Relaxed structures: Fddd TiGe2(111) on P63mc ZnS(10-10)

4 cells of TiGe2(111) on 2 of ZnS(10-10), with [2-1-1] along [1-210]; the film is strained by +1.5% and −4.2% in the plane and +1.1% along its normal. The learned potential PET-MAD placed the film on the substrate, for up to three pairs of terminations. DFT then relaxed up to 6 Å on each side of the interface, with the rest of the substrate held and the rest of the film rigid, and the same atoms of each slab alone.

The strained slab of Fddd TiGe2(111) alone (48 Ge and 24 Ti atoms), relaxed in r2SCAN+rVV10:
72
Lattice="7.5918 0 0 0 12.425 0 0 0 24" pbc="T T F"
Ge 0.842 1.366 6.526
Ge 4.638 4.473 6.526
Ge 0.842 7.579 6.526
Ge 4.638 10.685 6.526
Ge 4.765 0.765 7.142
Ge 0.969 3.871 7.142
Ge 4.765 6.977 7.142
Ge 0.969 10.084 7.142
Ti 6.254 2.736 7.666
Ti 2.458 5.842 7.666
Ti 6.254 8.948 7.666
Ti 2.458 12.055 7.666
Ti 3.219 2.603 8.511
Ti 7.015 5.709 8.511
Ti 3.219 8.816 8.511
Ti 7.015 11.922 8.511
Ge 0.885 1.634 8.996
Ge 4.681 4.74 8.996
Ge 0.885 7.846 8.996
Ge 4.681 10.952 8.996
Ge 5.464 1.526 9.809
Ge 1.668 4.632 9.809
Ge 5.464 7.739 9.809
Ge 1.668 10.845 9.809
Ge 3.153 0.55 10.2
Ge 6.949 3.656 10.2
Ge 3.153 6.763 10.2
Ge 6.949 9.869 10.2
Ge 0.168 0.5 11.194
Ge 3.963 3.606 11.194
Ge 0.168 6.712 11.194
Ge 3.963 9.818 11.194
Ti 1.639 2.614 11.512
Ti 5.435 5.72 11.512
Ti 1.639 8.826 11.512
Ti 5.435 11.932 11.512
Ti 6.307 2.549 12.496
Ti 2.511 5.655 12.496
Ti 6.307 8.761 12.496
Ti 2.511 11.867 12.496
Ge 3.979 1.56 12.793
Ge 0.183 4.667 12.793
Ge 3.979 7.773 12.793
Ge 0.183 10.879 12.793
Ge 0.995 1.483 13.807
Ge 4.79 4.589 13.807
Ge 0.995 7.695 13.807
Ge 4.79 10.801 13.807
Ge 6.245 0.521 14.172
Ge 2.449 3.627 14.172
Ge 6.245 6.733 14.172
Ge 2.449 9.839 14.172
Ge 3.262 0.425 14.978
Ge 7.058 3.531 14.978
Ge 3.262 6.637 14.978
Ge 7.058 9.744 14.978
Ti 4.727 2.549 15.499
Ti 0.931 5.655 15.499
Ti 4.727 8.761 15.499
Ti 0.931 11.868 15.499
Ti 1.729 2.453 16.357
Ti 5.525 5.559 16.357
Ti 1.729 8.665 16.357
Ti 5.525 11.772 16.357
Ge 7.032 1.323 16.808
Ge 3.237 4.429 16.808
Ge 7.032 7.535 16.808
Ge 3.237 10.642 16.808
Ge 3.413 0.756 17.448
Ge 7.209 3.862 17.448
Ge 3.413 6.969 17.448
Ge 7.209 10.075 17.448
